Relaxed surfaces of Mg4Ir7Si6 (Im-3m)

Miller indices refer to the conventional cell with roughly a = 7.9 Å. A slab's termination, or an adsorbate's site, needn't be the most stable one. Unless it was free, the lattice is the bulk crystal's, which may come from another functional.

A (211) slab (28 Ir, 16 Mg and 24 Si atoms), relaxed in r2SCAN:
68
Lattice="6.8895 0 0 0 11.2505 0 0 0 27.311" pbc="T T F"
Mg 3.54 2.79 7.369
Si 4.145 5.669 7.711
Si 6.085 1.774 7.945
Ir 5.845 4.092 7.998
Si 5.986 9.483 8.123
Ir 5.908 7.151 8.162
Mg 1.262 5.508 8.359
Ir 1.201 2.666 8.676
Ir 1.16 8.485 8.803
Mg 1.233 11.231 8.806
Ir 4.738 0.054 8.967
Ir 3.32 7.128 9.387
Ir 3.446 4.282 9.585
Si 3.168 1.792 9.845
Si 3.233 9.53 9.772
Si 5.549 5.571 9.913
Mg 5.739 2.836 10.497
Mg 5.791 8.305 10.598
Si 6.101 -0.001 10.894
Si 1.483 3.89 10.954
Si 1.488 7.347 11.008
Ir 1.14 1.45 11.209
Ir 1.186 9.843 11.23
Mg 3.47 0.007 12.009
Ir 3.452 2.831 12.03
Mg 3.561 5.634 11.984
Ir 6.868 5.642 11.998
Ir 3.461 8.402 11.964
Ir 5.787 1.418 12.881
Ir 5.747 9.864 12.857
Si 5.45 3.849 13.092
Si 5.44 7.397 13.097
Si 0.884 0.001 13.264
Mg 1.155 2.833 13.65
Mg 1.142 8.459 13.661
Si 1.412 5.626 14.047
Si 3.746 1.771 14.214
Si 3.736 9.475 14.219
Ir 3.399 7.043 14.43
Ir 3.439 4.239 14.454
Ir 2.318 0.017 15.313
Mg 5.625 0.009 15.327
Ir 5.725 2.776 15.347
Mg 5.716 5.632 15.302
Ir 5.734 8.457 15.282
Ir 1.11 4.218 16.081
Ir 1.156 7.075 16.102
Si 0.809 1.722 16.303
Si 3.085 5.624 16.417
Si 0.814 9.516 16.357
Mg 3.395 2.68 16.713
Mg 3.447 8.461 16.814
Si 3.637 11.197 17.398
Si 5.953 3.904 17.539
Si 6.018 7.417 17.466
Ir 5.74 9.907 17.726
Ir 5.866 1.502 17.924
Ir 4.448 5.679 18.344
Ir 1.137 2.86 18.508
Mg 1.064 5.606 18.505
Ir 1.095 8.292 18.635
Mg 1.034 11.133 18.952
Ir 3.278 1.525 19.149
Si 3.2 3.858 19.188
Ir 3.341 9.718 19.313
Si 3.101 7.4 19.366
Si 5.041 0.044 19.6
Mg 5.646 8.415 19.942

A (211) slab (28 Ir, 16 Mg and 24 Si atoms), relaxed in r2SCAN with the first 24 atoms held:
68
Lattice="6.8895 0 0 0 11.2505 0 0 0 26.8972" pbc="T T F"
Ir 3.445 4.219 11.22
Ir 3.445 7.032 11.22
Ir 2.297 0 12.032
Mg 5.741 0 12.032
Ir 5.741 2.813 12.032
Mg 5.741 5.625 12.032
Ir 5.741 8.438 12.032
Ir 1.148 4.219 12.844
Ir 1.148 7.032 12.844
Si 0.856 1.765 13.05
Si 0.856 9.486 13.05
Si 3.152 5.625 13.242
Mg 3.445 2.813 13.656
Mg 3.445 8.438 13.656
Si 3.737 0 14.069
Si 6.034 3.861 14.261
Si 6.034 7.39 14.261
Ir 5.741 1.406 14.467
Ir 5.741 9.844 14.467
Mg 1.148 0 15.279
Ir 1.148 2.813 15.279
Mg 1.148 5.625 15.279
Ir 4.593 5.625 15.279
Ir 1.148 8.438 15.279
Mg 5.885 2.898 7.393
Mg 5.885 8.353 7.393
Si 6.492 0 7.745
Si 1.512 3.898 7.978
Si 1.512 7.352 7.978
Ir 1.291 1.568 8.071
Ir 1.291 9.683 8.071
Mg 3.566 0 8.403
Ir 3.512 2.962 8.698
Ir 3.512 8.288 8.698
Mg 3.624 5.625 8.773
Ir 0.096 5.625 8.9
Ir 5.714 1.391 9.568
Ir 5.714 9.86 9.568
Si 0.971 0 9.936
Si 5.479 3.879 9.867
Si 5.479 7.372 9.867
Mg 1.155 2.764 10.513
Mg 1.155 8.487 10.513
Si 1.474 5.625 10.847
Si 3.767 1.754 10.972
Si 3.767 9.496 10.972
Ir 3.432 1.419 16.072
Ir 3.432 9.831 16.072
Si 3.112 3.871 16.301
Si 3.112 7.379 16.301
Si 5.403 0 16.413
Mg 5.731 2.873 16.77
Mg 5.731 8.377 16.77
Si 6.019 5.625 17.323
Si 1.405 1.763 17.572
Si 1.405 9.488 17.572
Ir 1.188 4.164 17.79
Ir 1.188 7.087 17.79
Ir 6.713 0 18.354
Mg 3.45 0 18.482
Ir 3.478 2.723 18.498
Ir 3.478 8.528 18.498
Mg 3.337 5.625 18.765
Ir 5.614 4.169 19.201
Ir 5.614 7.082 19.201
Si 5.505 1.831 19.271
Si 5.505 9.42 19.271
Si 0.532 5.625 19.546

A (111) slab (35 Ir, 20 Mg and 30 Si atoms), relaxed in r2SCAN with the first 31 atoms held:
85
Lattice="11.2505 0 0 5.6253 9.7433 0 0 0 24.9468" pbc="T T F"
Ir 0 0 10.897
Si 5.625 1.21 11.753
Si 3.861 4.267 11.753
Si 7.39 4.267 11.753
Mg 2.813 1.624 12.046
Mg 8.438 1.624 12.046
Ir 9.844 4.06 12.046
Ir 12.657 4.06 12.046
Mg 5.625 6.496 12.046
Ir 8.438 6.496 12.046
Mg 11.251 6.496 12.046
Ir 14.063 6.496 12.046
Ir 9.844 8.931 12.046
Ir 12.657 8.931 12.046
Si 11.251 2.038 12.338
Si 7.39 8.724 12.338
Si 15.111 8.724 12.338
Ir 5.625 3.248 13.194
Si 11.251 4.458 14.05
Si 9.486 7.514 14.05
Si 13.015 7.514 14.05
Mg 0 0 14.342
Ir 2.813 0 14.342
Mg 5.625 0 14.342
Ir 8.438 0 14.342
Ir 1.406 2.436 14.342
Ir 9.844 2.436 14.342
Mg 2.813 4.872 14.342
Mg 8.438 4.872 14.342
Ir 4.219 7.307 14.342
Ir 7.032 7.307 14.342
Mg 0 0 6.981
Si 11.251 4.386 7.333
Si 9.424 7.55 7.333
Si 13.077 7.55 7.333
Ir 9.897 2.495 7.442
Ir 12.605 2.495 7.442
Ir 7.109 7.323 7.442
Ir 15.392 7.323 7.442
Ir 8.463 9.668 7.442
Ir 14.038 9.668 7.442
Mg 5.625 0 7.506
Mg 2.812 4.872 7.506
Mg 8.438 4.872 7.506
Si 3.655 2.11 7.783
Si 7.596 2.11 7.783
Si 5.625 5.523 7.783
Ir 11.251 6.496 8.485
Si 1.756 1.014 9.374
Si 9.495 1.014 9.374
Si 5.625 7.716 9.374
Mg 5.625 3.248 9.694
Ir 4.21 0.793 9.761
Ir 7.04 0.793 9.761
Ir 2.792 3.249 9.761
Ir 8.459 3.249 9.761
Mg 11.251 3.161 9.833
Ir 4.207 5.701 9.761
Ir 7.043 5.701 9.761
Mg 8.363 8.163 9.833
Mg 14.138 8.163 9.833
Si 9.492 5.48 10.039
Si 13.009 5.48 10.039
Si 11.251 8.527 10.039
Si 3.873 2.236 14.687
Si 7.378 2.236 14.687
Si 5.625 5.271 14.687
Ir 11.251 6.496 15.633
Si 1.827 1.055 16.357
Si 9.424 1.055 16.357
Si 5.625 7.634 16.357
Ir 4.235 0.78 16.63
Ir 7.015 0.78 16.63
Ir 2.793 3.278 16.63
Ir 8.457 3.278 16.63
Mg 11.251 3.258 16.609
Ir 4.183 5.685 16.63
Ir 7.067 5.685 16.63
Mg 8.446 8.114 16.609
Mg 14.055 8.114 16.609
Si 9.395 5.424 16.794
Si 13.106 5.424 16.794
Si 11.251 8.638 16.794
Mg 5.625 3.248 17.046
Ir 0 0 17.316

A (110) slab (14 Ir, 8 Mg and 12 Si atoms), relaxed in r2SCAN with the first 15 atoms held:
34
Lattice="6.8895 0 0 -2.2965 6.4955 0 0 0 24.1642" pbc="T T F"
Ir 3.445 0 9.973
Mg 1.148 1.624 9.973
Ir -1.148 3.248 9.973
Mg 3.445 4.872 9.973
Si 5.449 1.019 11.021
Si -0.856 5.477 11.021
Ir 3.445 2.436 11.379
Ir 1.148 4.06 11.379
Ir 0 0 12.785
Mg 3.445 0 12.785
Si 1.441 2.038 12.785
Mg -1.148 3.248 12.785
Si 3.152 4.458 12.785
Ir 3.445 2.436 14.192
Ir 1.148 4.06 14.192
Mg 3.445 0 7.206
Mg -1.148 3.248 7.206
Si 0.917 1.297 7.307
Si 3.676 5.199 7.307
Ir 2.297 3.248 7.462
Ir 5.705 0.838 8.357
Ir -1.112 5.658 8.357
Si 3.775 2.202 8.958
Si 0.818 4.293 8.958
Si 5.434 1.029 14.475
Si -0.841 5.466 14.475
Mg 1.235 1.747 15.636
Mg 3.358 4.749 15.636
Ir 3.445 0 15.864
Ir -1.148 3.248 15.864
Si 3.785 2.195 16.626
Si 0.808 4.301 16.626
Ir 5.883 0.712 16.678
Ir -1.29 5.784 16.678

A (321) slab (35 Ir, 20 Mg and 30 Si atoms), relaxed in r2SCAN with the first 33 atoms held:
85
Lattice="6.8895 0 0 -2.2965 17.1855 0 0 0 25.743" pbc="T T F"
Si 6.034 0.698 10.871
Ir 1.148 8.9 11.006
Ir -1.148 13.196 11.006
Si 3.737 4.525 11.412
Ir 5.741 3.069 11.538
Mg 3.445 7.365 11.538
Ir 1.148 11.662 11.538
Mg -1.148 15.958 11.538
Ir 2.297 15.958 11.538
Si 3.152 10.205 11.663
Ir 1.148 1.534 12.069
Ir 5.741 5.831 12.069
Si 0.856 14.033 12.205
Si -0.856 8.28 12.33
Mg 1.148 4.296 12.601
Mg 3.445 12.889 12.601
Si 3.152 0.313 12.871
Si -0.856 11.746 12.997
Ir 3.445 2.762 13.132
Ir 1.148 7.058 13.132
Si 3.737 15.573 13.538
Mg 5.741 1.228 13.664
Ir 3.445 5.524 13.664
Mg 1.148 9.82 13.664
Ir 4.593 9.82 13.664
Ir -1.148 14.117 13.664
Si 5.449 4.068 13.789
Ir 1.148 12.582 14.195
Ir -1.148 16.879 14.195
Si 3.152 7.895 14.331
Si 1.441 2.142 14.456
Mg 5.741 6.751 14.727
Mg 1.148 15.344 14.727
Si -0.419 16.847 7.256
Mg 1.279 2.502 7.553
Ir 1.461 15.44 7.552
Ir 3.594 1.104 7.903
Mg 3.682 16.902 7.934
Ir 3.443 14.111 8.102
Si 3.802 3.397 8.3
Mg 1.192 7.846 8.548
Ir -1.027 14.986 8.568
Si -1.523 12.679 8.654
Ir 5.804 2.357 8.83
Si 3.767 6.782 8.875
Mg 1.106 13.37 9.347
Ir 1.171 0.56 9.414
Mg 5.925 4.942 9.384
Ir 3.486 9.029 9.428
Si 1.651 10.562 9.4
Ir 2.366 4.892 9.504
Si 0.959 16.391 9.567
Ir 5.737 7.544 9.85
Ir 3.483 11.922 9.811
Si 0.872 2.974 10.147
Mg -1.108 10.356 10.273
Si 3.742 14.428 10.311
Mg 3.446 1.819 10.554
Si 0.857 6.426 10.794
Si 3.126 11.329 15.009
Si 1.418 5.587 15.208
Ir 3.4 13.84 15.208
Ir 3.412 1.023 15.44
Ir -0.137 3.691 15.699
Si -0.89 9.425 15.666
Mg -1.15 12.275 15.671
Mg 3.432 3.696 15.799
Ir 1.201 7.914 15.845
Si -1.494 15.133 15.843
Ir 3.495 16.624 16.02
Si 5.493 1.756 16.294
Ir 3.497 6.346 16.29
Ir 1.187 10.752 16.386
Si 1.427 13.145 16.593
Mg 1.166 0.593 16.812
Si 5.516 5.315 16.956
Mg 3.314 9.135 17.146
Si 1.382 16.544 17.126
Ir 5.588 7.661 17.265
Ir 3.487 12.04 17.331
Ir -0.034 14.673 17.591
Si 0.517 9.011 17.841
Ir -1.302 10.515 17.762
Mg 3.453 14.677 17.84
Si -1.384 12.837 18.315

A (111) slab (70 Ir, 40 Mg and 60 Si atoms), relaxed in r2SCAN:
170
Lattice="11.2505 0 0 0 19.4865 0 0 0 25.8025" pbc="T T F"
Ir 0 0.01 7.669
Mg 0 12.974 7.842
Mg 5.625 3.252 7.87
Si 1.814 5.386 8.218
Si 9.437 5.386 8.218
Si 0 8.594 8.203
Si 3.758 15.228 8.215
Si 7.493 15.228 8.215
Si 5.625 18.389 8.221
Ir 4.241 0.784 8.314
Ir 7.01 0.784 8.314
Mg 0 3.19 8.35
Ir 2.787 3.255 8.31
Ir 8.463 3.255 8.31
Ir 4.121 5.637 8.3
Ir 7.13 5.637 8.3
Ir 1.354 10.485 8.287
Ir 9.897 10.485 8.287
Ir 2.823 13.105 8.3
Ir 8.427 13.105 8.3
Ir 1.42 15.447 8.303
Ir 9.831 15.447 8.303
Mg 2.799 17.883 8.346
Mg 8.452 17.883 8.346
Mg 2.805 8.102 8.361
Mg 8.445 8.102 8.361
Mg 5.625 13.052 8.361
Si 1.85 1.055 8.598
Si 9.4 1.055 8.598
Si 5.625 7.419 8.606
Si 3.639 10.914 8.612
Si 7.612 10.914 8.612
Si 0 17.382 8.604
Ir 0 6.488 9.336
Ir 5.625 16.246 9.327
Si 3.878 2.237 10.249
Si 7.372 2.237 10.249
Si 5.625 5.271 10.216
Si 1.754 11.979 10.208
Si 9.496 11.979 10.208
Si 0 15.009 10.244
Mg 5.625 9.744 10.429
Mg 0 0.004 10.463
Ir 2.851 0.024 10.627
Ir 8.4 0.024 10.627
Ir 1.446 2.449 10.63
Ir 9.804 2.449 10.63
Ir 4.213 7.29 10.611
Ir 7.037 7.29 10.611
Ir 2.799 9.748 10.61
Ir 8.452 9.748 10.61
Ir 4.21 12.2 10.609
Ir 7.04 12.2 10.609
Ir 1.402 17.009 10.625
Ir 9.848 17.009 10.625
Mg 5.625 0.105 10.717
Mg 2.909 4.82 10.715
Mg 8.342 4.82 10.715
Mg 0 9.855 10.702
Mg 2.715 14.555 10.713
Mg 8.535 14.555 10.713
Si 0 4.441 10.893
Si 1.76 7.509 10.887
Si 9.491 7.509 10.887
Si 5.625 14.218 10.878
Si 3.852 17.264 10.88
Si 7.399 17.264 10.88
Ir 5.625 3.25 11.687
Ir 0 12.991 11.687
Si 0 1.999 12.575
Si 3.898 8.749 12.574
Si 7.353 8.749 12.574
Si 5.625 11.736 12.573
Si 1.729 18.485 12.568
Si 9.522 18.485 12.568
Mg 2.797 1.613 12.929
Mg 8.453 1.613 12.929
Ir 1.4 4.071 12.91
Ir 9.85 4.071 12.91
Mg 0 6.496 12.901
Ir 2.803 6.496 12.901
Mg 5.625 6.496 12.901
Ir 8.448 6.496 12.901
Ir 1.4 8.92 12.892
Ir 9.85 8.92 12.892
Mg 2.797 11.378 12.874
Mg 8.453 11.378 12.874
Ir 4.23 13.821 12.895
Ir 7.02 13.821 12.895
Mg 0 16.239 12.901
Ir 2.834 16.239 12.901
Mg 5.625 16.239 12.901
Ir 8.416 16.239 12.901
Ir 4.23 18.657 12.908
Ir 7.02 18.657 12.908
Si 5.625 1.255 13.229
Si 3.898 4.242 13.228
Si 7.353 4.242 13.228
Si 0 10.992 13.228
Si 1.729 13.993 13.235
Si 9.522 13.993 13.235
Ir 0 0 14.116
Ir 5.625 9.741 14.116
Si 1.76 5.482 14.915
Si 9.491 5.482 14.915
Si 0 8.55 14.91
Si 3.852 15.213 14.922
Si 7.399 15.213 14.922
Si 5.625 18.26 14.925
Mg 0 3.136 15.101
Mg 2.909 8.171 15.088
Mg 8.342 8.171 15.088
Mg 5.625 12.886 15.086
Mg 2.715 17.922 15.09
Mg 8.535 17.922 15.09
Ir 4.21 0.791 15.194
Ir 7.04 0.791 15.194
Ir 2.799 3.243 15.193
Ir 8.452 3.243 15.193
Ir 4.213 5.701 15.192
Ir 7.037 5.701 15.192
Ir 1.446 10.542 15.172
Ir 9.804 10.542 15.172
Ir 2.851 12.967 15.175
Ir 8.4 12.967 15.175
Ir 1.402 15.468 15.178
Ir 9.848 15.468 15.178
Mg 0 12.987 15.339
Mg 5.625 3.247 15.374
Si 1.754 1.012 15.595
Si 9.496 1.012 15.595
Si 5.625 7.72 15.587
Si 3.878 10.754 15.553
Si 7.372 10.754 15.553
Si 0 17.468 15.559
Ir 0 6.503 16.466
Ir 5.625 16.232 16.476
Si 3.639 2.077 17.191
Si 7.612 2.077 17.191
Si 5.625 5.572 17.196
Si 1.85 11.936 17.205
Si 9.4 11.936 17.205
Si 0 15.096 17.199
Mg 2.805 4.889 17.441
Mg 8.445 4.889 17.441
Mg 5.625 19.426 17.442
Ir 1.354 2.506 17.515
Ir 9.897 2.506 17.515
Ir 4.121 7.354 17.503
Ir 7.13 7.354 17.503
Ir 2.787 9.736 17.493
Ir 8.463 9.736 17.493
Mg 0 9.801 17.453
Ir 4.241 12.207 17.488
Ir 7.01 12.207 17.488
Mg 2.799 14.594 17.456
Mg 8.452 14.594 17.456
Ir 1.42 17.03 17.5
Ir 9.831 17.03 17.5
Ir 2.823 19.373 17.503
Ir 8.427 19.373 17.503
Si 0 4.397 17.6
Si 1.814 7.605 17.584
Si 9.437 7.605 17.584
Si 5.625 14.089 17.581
Si 3.758 17.249 17.587
Si 7.493 17.249 17.587
Mg 5.625 9.739 17.933
Mg 0 0.017 17.961
Ir 0 12.981 18.133
